Relaxed structures: P42/mnm MoO2(101) on I4/mcm CuAl2(110)

3 cells of MoO2(101) on 4 of CuAl2(110), with [010] along [1-1-1]; the film is strained by +0.0% and −1.8% in the plane and +1.0% along its normal. The learned potential PET-MAD placed the film on the substrate, for up to three pairs of terminations. DFT then relaxed up to 6 Å on each side of the interface, with the rest of the substrate held and the rest of the film rigid, and the same atoms of each slab alone.

The strained slab of P42/mnm MoO2(101) alone (30 Mo and 60 O atoms), relaxed in r2SCAN+rVV10:
90
Lattice="-2.3956 4.2355 0 -14.3737 -8.4711 0 0 0 24" pbc="T T F"
O -12.954 -6.882 6.639
O -8.163 -4.059 6.639
O -3.371 -1.235 6.639
O -10.634 -5.345 6.653
O -5.843 -2.522 6.652
O -1.052 0.302 6.653
Mo -14.735 -6.549 7.196
Mo -9.943 -3.725 7.197
Mo -13.596 -2.864 7.184
Mo -5.152 -0.902 7.196
Mo -8.805 -0.04 7.184
Mo -4.014 2.784 7.184
O -13.67 -4.649 7.842
O -8.879 -1.825 7.842
O -4.088 0.999 7.842
O -11.491 -2.843 7.87
O -6.7 -0.019 7.869
O -1.908 2.805 7.87
O -14.175 -7.227 8.934
O -11.539 -6.247 8.913
O -9.383 -4.403 8.934
O -6.748 -3.423 8.913
O -4.592 -1.58 8.934
O -1.957 -0.599 8.912
Mo -13.22 -5.538 9.695
Mo -8.429 -2.714 9.695
Mo -12.032 -2.005 9.7
Mo -3.638 0.11 9.695
Mo -7.241 0.819 9.7
Mo -2.45 3.643 9.7
O -14.943 -4.923 10.267
O -12.383 -3.825 10.257
O -10.152 -2.1 10.267
O -7.59 -1.002 10.257
O -5.361 0.724 10.267
O -2.799 1.822 10.257
O -13.104 -6.66 11.328
O -10.546 -5.559 11.32
O -8.312 -3.836 11.328
O -5.755 -2.735 11.319
O -3.521 -1.013 11.327
O -0.963 0.089 11.32
Mo -12.262 -4.952 11.905
Mo -15.857 -4.246 11.905
Mo -7.471 -2.128 11.905
Mo -11.066 -1.423 11.905
Mo -2.68 0.696 11.905
Mo -6.274 1.401 11.905
O -11.301 -3.272 12.643
O -6.51 -0.448 12.643
O -1.718 2.375 12.643
O -13.954 -4.217 12.675
O -9.163 -1.394 12.675
O -4.372 1.43 12.675
O -13.92 -7.629 13.678
O -11.771 -5.763 13.703
O -9.129 -4.805 13.678
O -6.979 -2.94 13.703
O -4.338 -1.982 13.678
O -2.188 -0.116 13.703
Mo -10.782 -4.134 14.458
Mo -14.438 -3.312 14.463
Mo -5.991 -1.31 14.458
Mo -9.647 -0.489 14.463
Mo -1.2 1.514 14.458
Mo -4.856 2.335 14.463
O -14.783 -5.182 15.021
O -12.534 -3.488 15.022
O -9.992 -2.358 15.021
O -7.743 -0.664 15.022
O -5.201 0.465 15.021
O -2.952 2.16 15.022
O -12.87 -6.856 16.189
O -10.606 -5.201 16.173
O -8.079 -4.032 16.189
O -5.815 -2.377 16.173
O -3.287 -1.209 16.189
O -1.023 0.447 16.173
Mo -14.69 -6.176 16.64
Mo -9.899 -3.353 16.64
Mo -13.343 -2.918 16.649
Mo -5.108 -0.529 16.64
Mo -8.552 -0.094 16.649
Mo -3.761 2.729 16.649
O -13.799 -4.564 17.374
O -11.526 -2.943 17.425
O -9.008 -1.74 17.374
O -6.735 -0.119 17.425
O -4.216 1.084 17.374
O -1.944 2.705 17.425

The interface (48 Al, 24 Cu, 30 Mo and 60 O atoms), relaxed in r2SCAN+rVV10:
162
Lattice="-2.3956 4.2355 0 -14.3737 -8.4711 0 0 0 38.4" pbc="T T F"
Al -14.382 -7.723 7.459
Al -14.379 -4.974 7.457
Al -9.588 -4.974 7.457
Al -11.986 -3.487 7.459
Al -7.195 -3.487 7.459
Al -7.192 -0.738 7.457
Al -2.401 -0.738 7.457
Al -4.8 0.748 7.459
Al -11.982 -6.35 8.708
Al -9.587 -2.114 8.708
Al -4.796 -2.114 8.708
Al -2.4 2.121 8.708
Cu -15.575 -4.23 9.594
Cu -13.18 -4.231 9.596
Cu -10.784 -4.23 9.594
Cu -8.389 -4.231 9.596
Cu -8.388 0.005 9.594
Cu -5.993 0.005 9.596
Cu -3.597 0.005 9.594
Cu -1.202 0.005 9.596
Al -14.379 -6.348 10.297
Al -11.984 -2.112 10.297
Al -7.192 -2.112 10.297
Al -4.797 2.123 10.297
Al -11.98 -5.002 11.69
Al -14.377 -3.455 11.692
Al -9.586 -3.455 11.692
Al -9.585 -0.767 11.69
Al -4.793 -0.767 11.69
Al -7.19 0.781 11.692
Al -2.399 0.781 11.692
Al -2.398 3.469 11.69
Al -14.374 -6.353 13.017
Al -11.978 -2.118 13.017
Al -7.187 -2.118 13.017
Al -4.791 2.118 13.017
Cu -15.598 -4.224 13.795
Cu -13.184 -4.219 13.758
Cu -10.777 -4.224 13.762
Cu -8.382 -4.241 13.786
Cu -8.386 -0.021 13.778
Cu -5.99 0.004 13.798
Cu -3.605 0.006 13.817
Cu -1.228 0.005 13.805
Al -11.979 -6.33 14.481
Al -9.586 -2.131 14.548
Al -4.795 -2.123 14.5
Al -2.423 2.134 14.575
Al -14.477 -7.633 15.874
Al -9.632 -4.968 15.906
Al -14.409 -4.893 15.863
Al -7.203 -3.568 15.927
Al -11.963 -3.436 15.86
Al -7.175 -0.869 15.852
Al -2.453 -0.704 16.012
Al -4.834 0.758 15.956
Al -12.002 -6.232 17.129
Al -4.88 -2.244 17.154
Al -9.607 -2.208 17.3
Al -2.57 2.195 17.288
Cu -15.673 -4.066 17.904
Cu -13.22 -4.124 17.907
Cu -8.378 -0.215 17.891
Cu -8.414 -4.281 18.03
Cu -6.045 -0.216 18.04
Cu -10.839 -4.175 18.097
Cu -3.704 0.039 18.151
Cu -1.304 0.151 18.176
Al -14.456 -6.14 18.354
Al -5.038 2.07 18.516
Al -12.094 -2.099 18.585
Al -6.95 -2.398 18.916
O -5.694 -3.09 20.209
O -14.928 -3.655 20.307
O -12.613 -1.952 20.317
O -10.097 -0.746 20.296
O -5.382 2.063 20.298
O -3.09 3.613 20.285
Mo -14.313 -7.436 20.636
Mo -4.761 -1.432 20.603
Mo -8.289 -0.816 20.607
Mo -9.483 -4.379 20.711
Mo -13.094 -3.835 20.707
Mo -3.467 1.802 20.704
O -8.481 -2.706 21.45
O -13.225 -5.56 21.47
O -11.104 -3.692 21.519
O -6.356 -0.686 21.454
O -3.683 0.069 21.537
O -1.521 1.889 21.477
O -9.019 -5.219 22.539
O -13.521 -2.928 22.524
O -4.281 -2.341 22.545
O -3.944 2.678 22.535
O -13.794 -8.061 22.61
O -8.725 -0.057 22.556
Mo -12.784 -6.412 23.277
Mo -7.988 -3.549 23.255
Mo -11.618 -2.812 23.269
Mo -3.204 -0.775 23.295
Mo -6.841 0.062 23.271
Mo -2.031 2.818 23.27
O -11.964 -4.678 23.848
O -7.16 -1.831 23.839
O -2.363 0.952 23.846
O -14.525 -5.763 23.862
O -9.739 -2.926 23.858
O -4.951 -0.086 23.856
O -15.078 -3.26 24.947
O -12.516 -2.162 24.923
O -10.292 -0.424 24.923
O -7.727 0.666 24.939
O -2.933 3.463 24.918
O -5.506 2.39 24.957
Mo -11.837 -5.785 25.496
Mo -15.431 -5.079 25.497
Mo -7.046 -2.961 25.496
Mo -10.64 -2.256 25.497
Mo -2.254 -0.137 25.496
Mo -5.849 0.568 25.497
O -10.875 -4.105 26.234
O -6.084 -1.281 26.234
O -1.293 1.542 26.234
O -13.529 -5.05 26.267
O -8.738 -2.227 26.267
O -3.946 0.597 26.267
O -11.345 -6.596 27.294
O -15.89 -4.226 27.27
O -6.554 -3.773 27.294
O -11.099 -1.402 27.27
O -1.762 -0.949 27.294
O -6.307 1.421 27.27
Mo -10.357 -4.967 28.05
Mo -14.012 -4.145 28.055
Mo -5.565 -2.143 28.05
Mo -9.221 -1.321 28.055
Mo -0.774 0.681 28.05
Mo -4.43 1.502 28.055
O -14.358 -6.015 28.613
O -12.109 -4.321 28.614
O -9.566 -3.191 28.613
O -7.318 -1.497 28.614
O -4.775 -0.367 28.613
O -2.526 1.327 28.614
O -14.84 -3.453 29.781
O -12.576 -1.798 29.764
O -10.048 -0.63 29.781
O -7.785 1.026 29.764
O -5.257 2.194 29.781
O -2.993 3.849 29.764
Mo -14.265 -7.009 30.232
Mo -9.473 -4.186 30.232
Mo -12.918 -3.751 30.241
Mo -4.682 -1.362 30.232
Mo -8.127 -0.927 30.241
Mo -3.335 1.896 30.241
O -13.373 -5.397 30.965
O -11.101 -3.776 31.017
O -8.582 -2.573 30.965
O -6.309 -0.952 31.017
O -3.791 0.251 30.965
O -1.518 1.872 31.017
